Relaxed structures from a DFT study of these cases:
- a Si vacancy with added H near the interface of SiO2 on the polar faces of 4H-SiC
- a Si vacancy near the interface of SiO2 on the polar faces of 4H-SiC

They can include metastable forms and reference structures, such as a clean host or a free molecule. Learned potentials proposed many of the starting structures, and made any amorphous part.

A periodic cell (C91H9O63Si119, charge -1, net moment 2 μB), relaxed in r2SCAN:
282
Lattice="11.0972 0 0 -0.4268 11.089 0 -0.8096 0.6209 25.9901" pbc="T T T"
C 4.06 4.633 0.495
C 4.93 1.632 0.636
C 3.169 7.624 0.617
C 7.959 1.039 0.724
C 1.884 2.381 0.746
C 0.97 5.299 0.717
C 6.157 6.861 0.689
C 8.274 9.025 0.69
C 2.316 10.558 0.746
C 10.849 0.109 0.751
C 10.012 3.05 0.772
C 7.032 3.888 0.765
C 9.181 6.064 0.804
C 0.182 8.287 0.79
C 5.302 9.814 0.771
Si 3.624 2.896 1.225
Si 2.752 5.851 1.163
Si 6.595 2.173 1.338
Si 5.737 5.128 1.286
Si 7.852 7.319 1.344
Si 4.876 8.084 1.324
Si 1.894 8.816 1.334
Si 7.032 10.319 1.262
Si 1.457 0.66 1.369
Si 0.604 3.577 1.374
Si 8.736 4.315 1.382
Si -0.227 6.583 1.425
Si 9.982 9.497 1.367
Si 4.032 11.04 1.353
Si 9.631 1.363 1.485
C 3.619 2.896 3.149
C 2.75 5.841 3.114
C 1.467 0.667 3.246
C 6.594 2.149 3.222
C 0.617 3.607 3.25
C 5.728 5.109 3.183
C 7.875 7.317 3.223
C 4.878 8.07 3.204
C 1.904 8.804 3.22
C 9.999 9.519 3.245
C 7.034 10.31 3.18
C 4.034 11.034 3.229
C 9.601 1.387 3.317
C 8.735 4.354 3.251
C -0.222 6.569 3.276
Si 3.183 1.177 3.849
Si 5.309 3.383 3.834
Si 2.34 4.122 3.813
Si 7.438 5.592 3.848
Si 4.449 6.34 3.817
Si 1.496 7.07 3.844
Si 6.59 8.569 3.831
Si 6.17 0.427 3.854
Si 0.209 1.894 3.913
Si 8.298 2.631 3.884
Si 10.445 4.842 3.886
Si 9.583 7.803 3.88
Si 3.607 9.304 3.859
Si 0.617 10.026 3.871
Si 8.726 10.749 3.89
C 6.17 0.416 5.742
C 3.183 1.172 5.747
C 5.312 3.376 5.729
C 2.342 4.121 5.719
C 7.443 5.595 5.735
C 4.455 6.342 5.717
C 1.494 7.072 5.735
C 6.59 8.564 5.726
C 3.609 9.302 5.75
C 0.2 1.896 5.785
C 8.297 2.631 5.762
C 10.443 4.849 5.762
C 9.589 7.807 5.757
C 0.62 10.031 5.76
C 8.726 10.755 5.767
Si 1.481 0.668 6.401
Si 9.579 1.395 6.386
Si 6.585 2.136 6.377
Si 3.612 2.891 6.383
Si 0.64 3.628 6.38
Si 8.727 4.362 6.374
Si 5.729 5.106 6.353
Si 2.763 5.839 6.374
Si -0.214 6.579 6.372
Si 7.869 7.328 6.357
Si 4.886 8.065 6.375
Si 1.906 8.8 6.382
Si 10.011 9.532 6.398
Si 7.018 10.278 6.391
Si 4.036 11.027 6.386
C 8.731 4.362 8.247
C 5.725 5.104 8.224
C -0.208 6.584 8.245
C 7.87 7.337 8.221
C 1.48 0.671 8.287
C 9.578 1.394 8.254
C 6.582 2.127 8.256
C 3.613 2.887 8.279
C 0.644 3.629 8.254
C 2.761 5.835 8.259
C 4.89 8.065 8.275
C 1.905 8.805 8.259
C 10.011 9.537 8.278
C 7.019 10.283 8.272
C 4.034 11.025 8.271
Si 6.99 3.86 8.845
Si 9.164 6.121 8.836
Si 7.876 0.917 8.921
Si 4.882 1.652 8.942
Si 1.91 2.402 8.927
Si 10.039 3.11 8.856
Si 4.037 4.612 8.919
Si 1.058 5.348 8.916
Si 6.175 6.822 8.881
Si 3.18 7.563 8.905
Si 0.202 8.305 8.907
Si 8.293 9.047 8.908
Si 5.312 9.795 8.92
Si 2.335 10.522 8.917
Si -0.663 11.268 8.912
C 10.05 3.098 10.714
C 6.986 3.834 10.694
C 9.177 6.125 10.683
C 6.315 6.684 10.712
C 2.996 7.511 10.742
C 7.886 0.921 10.829
C 1.907 2.409 10.831
C 4.04 4.607 10.825
C 1.052 5.332 10.823
C 0.185 8.306 10.796
C 8.292 9.05 10.803
C 5.327 9.864 10.791
C 2.328 10.529 10.805
C -0.667 11.278 10.8
C 4.877 1.655 10.868
Si 8.73 4.361 11.111
H 5.098 8.864 11.177
Si 1.474 0.676 11.418
Si 5.765 5.087 11.421
Si -0.245 6.564 11.407
Si 7.884 7.312 11.426
Si 1.901 8.811 11.445
Si 10.007 9.548 11.406
Si 9.587 1.43 11.458
Si 6.608 2.156 11.456
Si 3.603 2.903 11.505
Si 0.603 3.621 11.464
Si 2.777 5.84 11.477
Si 7.019 10.281 11.462
Si 4.022 11 11.494
C 8.739 4.344 12.835
C 1.477 0.679 13.276
C 5.816 5.081 13.3
C -0.278 6.537 13.309
C 7.904 7.277 13.32
C 1.882 8.8 13.314
C 10.016 9.563 13.272
C 9.588 1.457 13.435
C 6.622 2.173 13.386
C 0.569 3.627 13.418
C 2.788 5.859 13.369
C 7.024 10.28 13.353
C 4.018 10.983 13.412
C 3.584 2.921 13.466
C 4.925 8.064 13.677
Si 7.635 5.445 13.813
Si 8.356 2.881 13.887
Si 10.198 4.797 13.859
Si 1.432 7.073 13.905
Si 9.602 7.818 13.865
Si 0.62 10.042 13.897
Si 8.73 10.782 13.94
Si 6.167 0.423 13.972
Si 3.168 1.146 13.969
Si 0.228 1.877 14.003
Si 5.351 3.407 13.972
Si 2.255 4.203 14.048
Si 4.562 6.332 13.959
Si 6.634 8.522 14.02
Si 3.576 9.199 14.078
C 8.724 4.404 15.158
H 1.274 7.128 15.354
O 9.598 7.97 15.499
O 0.647 10.224 15.545
O 6.053 0.451 15.594
O 2.956 1.037 15.605
O 5.513 3.548 15.616
O 4.728 6.05 15.597
O 8.777 10.549 15.58
O 0.431 1.668 15.671
O 2.001 4.468 15.674
O 7.059 8.586 15.652
O 3.203 9.02 15.714
Si 1.533 0.546 16.228
H 8.707 4.441 16.245
Si 8.548 9.035 16.151
Si 5.166 4.827 16.546
Si 6.21 0.775 17.149
H 10.391 1.736 17.08
Si 2.408 5.11 17.112
O 2.456 6.725 17.134
Si 3.046 8.247 17.131
O 7.441 1.809 17.325
O 3.866 4.491 17.459
O 6.265 5.207 17.672
O 8.822 8.99 17.726
O 4.881 1.492 17.762
O 4.528 8.2 17.775
O 1.239 11.485 17.833
O 6.066 10.441 17.887
O 10.014 1.539 17.951
O 2.051 9.051 18.139
O 1.489 4.562 18.336
Si 8.607 2.165 18.383
O 8.733 3.785 18.535
Si 5.573 9.078 18.617
O 8.952 6.498 18.709
Si 8.402 8.012 18.934
O 6.788 8.085 19.008
Si 1.467 10.315 18.957
Si 4.542 2.216 19.174
O 2.973 2.575 19.326
Si 5.871 5.029 19.269
O 5.458 3.486 19.501
Si 8.696 5.094 19.489
Si 1.867 3.693 19.662
H 4.834 5.953 19.719
O 0.045 10.05 19.671
O 8.161 1.46 19.776
O 4.855 9.534 19.985
O 7.221 5.241 20.142
O 0.506 3 20.212
O 2.498 10.655 20.188
O 4.968 1.141 20.298
O 9.029 8.603 20.294
O 9.791 4.891 20.658
Si 4.056 10.743 20.672
Si 10.074 9.709 20.829
O 2.419 4.651 20.884
Si 8.656 1.181 21.28
Si -0.535 3.619 21.302
O 9.24 11.002 21.335
O 9.498 2.497 21.738
O 1.047 6.71 21.753
O -0.241 9.039 22.084
O 7.335 0.943 22.209
Si 1.641 5.256 22.175
O 4.518 10.649 22.227
O 0.395 4.234 22.506
Si 0.188 7.647 22.755
Si 5.613 11.519 23.061
O 9.959 6.803 23.198
O 2.526 5.518 23.508
O 5.208 1.565 23.826
O 1.137 7.921 24.046
O 8.831 4.461 24.09
O 4.103 3.701 24.214
O 9.767 2.033 24.311
O 5.078 5.99 24.302
O 3.933 8.18 24.261
O 6.673 8.248 24.268
O 2.386 10.117 24.326
O 8.707 10.376 24.324
O 6.16 10.656 24.302
O -0.003 11.235 24.323
O 2.614 1.586 24.359
Si 9.588 5.878 24.464
Si 3.676 5.178 24.602
Si 4.068 2.205 24.744
Si 5.319 7.513 24.813
Si 2.439 8.562 24.761
Si 7.314 9.671 24.829
Si 1.496 11.318 24.896
Si 9.631 11.625 24.879
Si 8.797 3.122 25.037
O 7.443 2.142 25.314
O -0.095 5.665 25.275
O 8.543 6.763 25.344
H 0.992 3.014 25.641
H 6.254 4.497 25.661
H -0.646 8.861 25.685
H 4.46 10.446 25.668

A periodic cell (C91H9O63Si119, net moment 3 μB), relaxed in r2SCAN:
282
Lattice="11.0972 0 0 -0.4268 11.089 0 -0.8096 0.6209 25.9901" pbc="T T T"
C 4.06 4.634 0.494
C 4.93 1.633 0.636
C 3.17 7.624 0.617
C 10.849 0.11 0.749
C 7.959 1.039 0.723
C 1.884 2.381 0.745
C 0.971 5.299 0.715
C 6.157 6.861 0.688
C 8.275 9.025 0.69
C 2.316 10.558 0.745
C 10.012 3.05 0.771
C 7.032 3.888 0.765
C 9.182 6.064 0.803
C 0.182 8.287 0.789
C 5.302 9.814 0.77
Si 3.624 2.897 1.221
Si 2.753 5.852 1.158
Si 6.595 2.173 1.334
Si 5.737 5.128 1.282
Si 7.853 7.319 1.34
Si 4.877 8.084 1.32
Si 1.895 8.817 1.33
Si 7.032 10.319 1.257
Si 4.032 11.041 1.349
Si 1.458 0.66 1.364
Si 0.604 3.577 1.37
Si 8.736 4.315 1.378
Si -0.226 6.583 1.421
Si 9.982 9.497 1.363
Si 9.632 1.363 1.481
C 3.619 2.896 3.148
C 2.75 5.841 3.114
C 1.467 0.668 3.245
C 6.594 2.149 3.222
C 0.617 3.607 3.249
C 5.728 5.109 3.183
C 7.875 7.317 3.223
C 4.878 8.07 3.204
C 1.904 8.804 3.22
C 9.999 9.52 3.244
C 7.034 10.309 3.179
C 4.033 11.034 3.229
C 9.601 1.387 3.317
C 8.735 4.354 3.251
C -0.222 6.569 3.275
Si 6.17 0.427 3.848
Si 3.183 1.177 3.842
Si 5.309 3.383 3.828
Si 2.339 4.122 3.808
Si 7.439 5.592 3.843
Si 4.448 6.34 3.812
Si 1.496 7.07 3.838
Si 6.59 8.569 3.825
Si 0.209 1.894 3.908
Si 8.297 2.631 3.879
Si 10.444 4.842 3.881
Si 9.583 7.803 3.875
Si 3.607 9.304 3.853
Si 0.617 10.026 3.866
Si 8.727 10.749 3.885
C 6.17 0.415 5.742
C 3.181 1.172 5.745
C 5.312 3.375 5.729
C 2.342 4.121 5.719
C 7.443 5.594 5.734
C 4.454 6.341 5.718
C 1.493 7.072 5.735
C 6.59 8.563 5.727
C 3.608 9.301 5.75
C 0.199 1.897 5.784
C 8.296 2.631 5.762
C 10.442 4.849 5.762
C 9.589 7.808 5.757
C 0.619 10.031 5.76
C 8.726 10.755 5.766
Si 5.729 5.104 6.345
Si 7.87 7.327 6.349
Si 1.48 0.669 6.395
Si 9.578 1.395 6.38
Si 6.585 2.135 6.371
Si 3.611 2.89 6.377
Si 0.639 3.627 6.374
Si 8.727 4.361 6.368
Si 2.761 5.838 6.366
Si -0.215 6.578 6.365
Si 4.885 8.065 6.366
Si 1.904 8.8 6.374
Si 10.011 9.532 6.391
Si 7.019 10.277 6.382
Si 4.034 11.027 6.376
C 8.73 4.36 8.248
C 5.725 5.102 8.223
C -0.21 6.584 8.245
C 7.872 7.336 8.219
C 1.478 0.672 8.287
C 9.577 1.394 8.255
C 6.581 2.124 8.257
C 3.613 2.886 8.279
C 0.643 3.629 8.254
C 2.759 5.834 8.258
C 4.888 8.062 8.284
C 1.902 8.805 8.258
C 10.011 9.538 8.278
C 7.021 10.281 8.269
C 4.029 11.025 8.268
Si 6.991 3.856 8.837
Si 9.164 6.119 8.828
Si 7.875 0.915 8.915
Si 4.88 1.65 8.936
Si 1.909 2.403 8.921
Si 10.038 3.109 8.851
Si 4.035 4.61 8.908
Si 1.056 5.347 8.908
Si 6.179 6.818 8.865
Si 3.173 7.563 8.891
Si 0.2 8.305 8.9
Si 8.295 9.047 8.899
Si 5.312 9.797 8.905
Si 2.332 10.524 8.909
Si -0.664 11.269 8.906
C 10.05 3.099 10.715
C 6.987 3.832 10.693
C 9.178 6.123 10.682
C 6.331 6.672 10.7
C 2.977 7.509 10.735
C 7.889 0.926 10.833
C 1.905 2.412 10.832
C 4.039 4.609 10.823
C 1.049 5.335 10.823
C 0.183 8.306 10.797
C 8.297 9.049 10.801
C 5.357 9.997 10.753
C 2.321 10.531 10.804
C -0.668 11.28 10.802
C 4.874 1.66 10.872
Si 8.731 4.359 11.11
Si 1.469 0.682 11.417
Si 5.764 5.073 11.41
Si -0.246 6.566 11.407
Si 7.899 7.314 11.416
Si 1.889 8.821 11.44
Si 10.01 9.553 11.406
Si 9.592 1.433 11.461
Si 6.606 2.154 11.459
Si 3.595 2.905 11.506
Si 0.601 3.621 11.463
Si 2.77 5.83 11.471
Si 7.037 10.277 11.467
Si 4.001 11.004 11.502
H 4.953 8.156 12.507
C 8.737 4.348 12.836
C 1.476 0.685 13.276
C 5.813 5.087 13.291
C -0.28 6.541 13.311
C 7.902 7.283 13.317
C 1.884 8.805 13.317
C 10.018 9.567 13.277
C 9.587 1.461 13.442
C 6.619 2.178 13.394
C 0.566 3.632 13.42
C 2.789 5.864 13.373
C 7.026 10.281 13.359
C 4.014 10.986 13.422
C 3.581 2.927 13.471
C 4.926 8.076 13.611
Si 7.637 5.445 13.817
Si 8.356 2.885 13.893
Si 10.196 4.799 13.863
Si 1.427 7.077 13.911
Si 9.606 7.824 13.87
Si 0.617 10.054 13.902
Si 6.168 0.432 13.982
Si 3.16 1.157 13.977
Si 0.227 1.882 14.008
Si 5.347 3.412 13.978
Si 4.552 6.294 13.968
Si 6.685 8.54 14.041
Si 8.737 10.788 13.951
Si 2.247 4.2 14.056
Si 3.54 9.239 14.105
C 8.721 4.41 15.162
H 1.274 7.142 15.359
O 9.578 7.967 15.503
O 0.662 10.225 15.549
O 6.051 0.437 15.599
O 2.956 1.038 15.61
O 5.508 3.6 15.614
O 4.771 6.126 15.596
O 8.766 10.541 15.587
O 0.432 1.671 15.672
O 1.995 4.482 15.674
O 7.039 8.581 15.665
O 3.265 8.988 15.718
Si 1.532 0.552 16.241
H 8.702 4.45 16.248
Si 8.54 9.033 16.171
Si 5.176 4.878 16.554
H 10.397 1.761 17.099
Si 2.395 5.12 17.119
O 2.442 6.737 17.128
Si 6.215 0.761 17.16
Si 3.056 8.244 17.158
O 7.447 1.794 17.32
O 3.868 4.536 17.442
O 6.269 5.252 17.678
O 8.809 8.984 17.739
O 4.883 1.478 17.76
O 4.533 8.184 17.802
O 1.234 11.497 17.84
O 6.069 10.421 17.884
O 10.014 1.538 17.959
O 2.061 9.078 18.127
O 1.486 4.563 18.338
Si 8.604 2.162 18.39
O 8.723 3.784 18.524
Si 5.576 9.072 18.644
O 8.953 6.494 18.708
Si 8.403 8.002 18.956
O 6.789 8.08 19.032
Si 1.466 10.327 18.968
Si 4.551 2.216 19.169
O 2.985 2.589 19.306
Si 5.882 5.036 19.279
O 5.477 3.486 19.462
Si 8.704 5.087 19.49
Si 1.873 3.694 19.667
H 4.837 5.945 19.741
O 0.045 10.045 19.67
O 8.154 1.457 19.778
O 4.849 9.544 19.995
O 7.232 5.238 20.15
O 0.519 2.989 20.213
O 2.498 10.668 20.192
O 4.971 1.151 20.301
O 9.039 8.594 20.305
O 9.807 4.881 20.646
Si 4.054 10.756 20.685
Si 10.079 9.707 20.839
O 2.425 4.656 20.881
Si 8.656 1.179 21.284
Si -0.524 3.61 21.303
O 9.239 10.999 21.331
O 9.503 2.493 21.733
O 1.047 6.71 21.75
O -0.231 9.042 22.089
O 7.337 0.943 22.212
Si 1.645 5.259 22.176
O 4.516 10.66 22.236
O 0.403 4.23 22.504
Si 0.191 7.646 22.758
Si 5.617 11.525 23.071
O 9.961 6.802 23.196
O 2.53 5.525 23.505
O 5.215 1.573 23.831
O 1.139 7.916 24.049
O 8.831 4.461 24.088
O 4.098 3.702 24.212
O 9.767 2.033 24.307
O 5.082 5.989 24.302
O 3.935 8.18 24.26
O 6.676 8.247 24.267
O 2.387 10.115 24.323
O 8.708 10.375 24.322
O 6.161 10.656 24.307
O -0.002 11.235 24.321
O 2.616 1.584 24.356
Si 9.588 5.878 24.462
Si 3.677 5.18 24.599
Si 4.067 2.208 24.744
Si 5.321 7.512 24.81
Si 2.442 8.56 24.759
Si 7.316 9.67 24.828
Si 1.497 11.317 24.892
Si 9.632 11.626 24.876
Si 8.798 3.123 25.034
O 7.445 2.14 25.313
O -0.095 5.664 25.274
O 8.545 6.763 25.344
H 0.992 3.014 25.639
H 6.254 4.497 25.66
H -0.646 8.861 25.684
H 4.459 10.446 25.668

A periodic cell (C91H9O63Si119, charge +1), relaxed in r2SCAN:
282
Lattice="11.0972 0 0 -0.4268 11.089 0 -0.8096 0.6209 25.9901" pbc="T T T"
C 4.059 4.635 0.489
C 4.928 1.636 0.632
C 3.17 7.624 0.612
C 10.848 0.11 0.747
C 7.958 1.039 0.719
C 1.883 2.381 0.743
C 0.969 5.299 0.71
C 6.157 6.862 0.683
C 8.275 9.024 0.687
C 2.314 10.558 0.74
C 10.011 3.049 0.769
C 7.031 3.887 0.76
C 9.181 6.064 0.798
C 0.18 8.287 0.785
C 5.301 9.815 0.765
Si 2.751 5.852 1.15
Si 3.622 2.899 1.216
Si 7.031 10.32 1.248
Si 6.593 2.174 1.329
Si 5.737 5.128 1.273
Si 7.853 7.318 1.333
Si 4.876 8.084 1.312
Si 1.892 8.816 1.321
Si 4.03 11.042 1.341
Si 1.456 0.66 1.36
Si 0.602 3.577 1.365
Si 8.735 4.314 1.372
Si -0.228 6.583 1.416
Si 9.981 9.497 1.358
Si 9.63 1.363 1.477
C 3.617 2.897 3.147
C 2.746 5.84 3.108
C 1.465 0.667 3.244
C 6.592 2.15 3.22
C 0.615 3.607 3.248
C 8.733 4.354 3.249
C 5.727 5.108 3.176
C 7.875 7.316 3.217
C 4.876 8.07 3.197
C 1.9 8.803 3.213
C 9.997 9.519 3.243
C 7.032 10.312 3.173
C 4.032 11.036 3.222
C 9.599 1.387 3.316
C -0.225 6.569 3.273
Si 6.169 0.428 3.84
Si 3.181 1.178 3.836
Si 5.307 3.384 3.822
Si 2.337 4.123 3.802
Si 7.436 5.592 3.834
Si 4.445 6.337 3.796
Si 1.493 7.07 3.83
Si 6.592 8.57 3.81
Si 3.602 9.307 3.837
Si 0.207 1.894 3.904
Si 8.295 2.631 3.874
Si 10.442 4.842 3.875
Si 9.58 7.802 3.869
Si 0.615 10.025 3.859
Si 8.724 10.749 3.88
C 6.168 0.417 5.74
C 3.18 1.172 5.745
C 5.31 3.377 5.73
C 2.339 4.121 5.721
C 7.439 5.594 5.731
C 4.45 6.338 5.701
C 1.489 7.071 5.733
C 6.591 8.566 5.71
C 3.602 9.304 5.731
C 0.196 1.897 5.786
C 8.294 2.631 5.761
C 10.439 4.848 5.761
C 9.583 7.806 5.757
C 0.618 10.029 5.76
C 8.723 10.754 5.767
Si 5.725 5.109 6.337
Si 7.862 7.328 6.34
Si 4.882 8.065 6.319
Si 1.478 0.668 6.386
Si 9.574 1.395 6.375
Si 6.583 2.137 6.364
Si 3.61 2.89 6.369
Si 0.636 3.628 6.369
Si 8.723 4.361 6.36
Si 2.76 5.841 6.357
Si -0.22 6.577 6.358
Si 1.905 8.798 6.363
Si 10.009 9.53 6.383
Si 7.013 10.276 6.373
Si 4.033 11.024 6.364
C 8.725 4.361 8.248
C 5.721 5.114 8.227
C -0.219 6.583 8.247
C 7.857 7.336 8.222
C 4.883 8.063 8.198
C 1.476 0.671 8.285
C 9.57 1.392 8.259
C 6.578 2.13 8.26
C 3.613 2.882 8.28
C 0.64 3.632 8.258
C 2.758 5.841 8.263
C 1.907 8.798 8.259
C 10.011 9.534 8.28
C 7.011 10.277 8.273
C 4.033 11.016 8.269
Si 10.033 3.11 8.846
Si 6.984 3.867 8.831
Si 9.15 6.12 8.821
Si 6.146 6.846 8.842
Si 7.864 0.911 8.908
Si 4.882 1.641 8.924
Si 1.907 2.402 8.912
Si 4.032 4.608 8.899
Si 1.055 5.354 8.9
Si 3.205 7.571 8.864
Si 0.205 8.301 8.889
Si 8.294 9.046 8.889
Si 5.301 9.761 8.875
Si 2.33 10.522 8.894
Si -0.667 11.267 8.898
C 10.041 3.103 10.717
C 6.96 3.887 10.696
C 9.12 6.142 10.685
C 6.031 6.957 10.745
C 7.843 0.896 10.838
C 1.905 2.412 10.827
C 4.035 4.598 10.822
C 1.071 5.376 10.826
C 3.364 7.616 10.77
C 0.235 8.294 10.795
C 8.305 9.047 10.798
C 5.263 9.596 10.786
C 2.323 10.526 10.795
C -0.671 11.276 10.799
C 4.884 1.605 10.871
Si 8.718 4.367 11.107
C 4.889 8.05 11.173
Si 1.469 0.679 11.399
Si 9.572 1.416 11.45
Si 6.591 2.172 11.449
Si 5.734 5.161 11.377
Si 2.821 5.888 11.437
Si -0.268 6.575 11.394
Si 7.809 7.334 11.38
Si 1.969 8.795 11.396
Si 10.03 9.542 11.389
Si 6.976 10.214 11.435
Si 3.603 2.883 11.489
Si 0.611 3.637 11.452
Si 4.028 10.92 11.454
H 4.894 8.042 12.262
C 8.737 4.341 12.835
C 1.477 0.68 13.263
C 5.812 5.145 13.284
C -0.297 6.542 13.306
C 7.854 7.274 13.309
C 1.91 8.787 13.3
C 10.016 9.554 13.267
C 9.573 1.443 13.44
C 6.61 2.193 13.392
C 0.577 3.641 13.416
C 2.828 5.921 13.37
C 6.968 10.232 13.355
C 4.032 10.944 13.41
C 3.591 2.923 13.464
Si 7.644 5.434 13.82
Si 8.354 2.881 13.895
Si 10.195 4.795 13.863
Si 1.411 7.075 13.913
Si 9.585 7.824 13.864
Si 0.611 10.059 13.888
Si 8.72 10.763 13.943
Si 6.165 0.44 13.99
Si 3.154 1.151 13.967
Si 0.226 1.88 13.999
Si 5.34 3.438 13.975
Si 2.268 4.212 14.049
Si 4.591 6.349 14.029
Si 6.657 8.496 14.106
Si 3.464 9.298 14.17
C 8.721 4.408 15.166
H 1.264 7.156 15.361
O 9.553 7.952 15.496
O 0.674 10.21 15.534
O 6.043 0.442 15.601
O 2.966 1.005 15.596
O 5.511 3.646 15.604
O 4.796 6.174 15.641
O 8.744 10.519 15.576
O 0.445 1.662 15.658
O 2.018 4.496 15.661
O 7.024 8.557 15.71
O 3.288 8.968 15.746
Si 1.533 0.543 16.239
Si 8.54 9.021 16.194
H 8.702 4.447 16.252
Si 5.192 4.896 16.585
H 10.406 1.794 17.108
Si 2.393 5.109 17.128
O 2.433 6.729 17.13
Si 6.217 0.762 17.169
Si 3.055 8.222 17.212
O 7.455 1.786 17.316
O 3.873 4.545 17.445
O 6.282 5.26 17.705
O 4.887 1.487 17.756
O 4.536 8.17 17.827
O 8.828 8.979 17.752
O 1.237 11.487 17.833
O 6.06 10.412 17.876
O 10.017 1.535 17.955
O 2.053 9.076 18.135
O 1.48 4.54 18.328
Si 8.608 2.159 18.396
O 8.723 3.781 18.521
O 8.956 6.489 18.711
Si 5.582 9.072 18.663
Si 8.414 7.997 18.974
O 6.8 8.082 19.036
Si 1.461 10.332 18.984
Si 4.555 2.216 19.175
O 2.989 2.587 19.3
Si 5.897 5.034 19.312
O 5.483 3.485 19.464
Si 8.719 5.081 19.497
Si 1.872 3.684 19.672
O 0.039 10.052 19.674
O 8.155 1.448 19.777
H 4.852 5.943 19.771
O 4.85 9.544 20.005
O 0.525 2.971 20.217
O 7.252 5.229 20.17
O 2.502 10.671 20.193
O 4.979 1.145 20.295
O 9.047 8.59 20.318
O 9.834 4.876 20.636
Si 4.056 10.757 20.698
O 2.423 4.66 20.869
Si 10.082 9.71 20.854
Si 8.653 1.179 21.289
Si -0.514 3.602 21.309
O 9.238 11.001 21.336
O 9.498 2.496 21.728
O 1.044 6.709 21.743
O -0.22 9.045 22.095
O 7.333 0.943 22.21
Si 1.648 5.262 22.173
O 4.513 10.664 22.244
O 0.415 4.223 22.503
Si 0.193 7.642 22.76
Si 5.618 11.528 23.08
O 9.96 6.801 23.191
O 2.537 5.532 23.495
O 5.217 1.579 23.832
O 1.142 7.908 24.049
O 8.831 4.46 24.083
O 4.091 3.703 24.204
O 9.765 2.032 24.302
O 5.085 5.988 24.298
O 3.937 8.18 24.254
O 6.678 8.248 24.26
O 2.384 10.113 24.317
O 8.708 10.374 24.318
O 6.162 10.658 24.311
O -0.004 11.236 24.316
O 2.616 1.582 24.351
Si 9.586 5.878 24.458
Si 3.679 5.182 24.594
Si 4.064 2.21 24.741
Si 5.323 7.513 24.804
Si 2.443 8.559 24.754
Si 7.318 9.668 24.825
Si 1.496 11.316 24.887
Si 9.631 11.626 24.872
Si 8.797 3.123 25.03
O 7.446 2.14 25.311
O -0.098 5.661 25.271
O 8.543 6.763 25.34
H 0.991 3.014 25.638
H 6.256 4.496 25.655
H -0.652 8.86 25.68
H 4.457 10.447 25.662
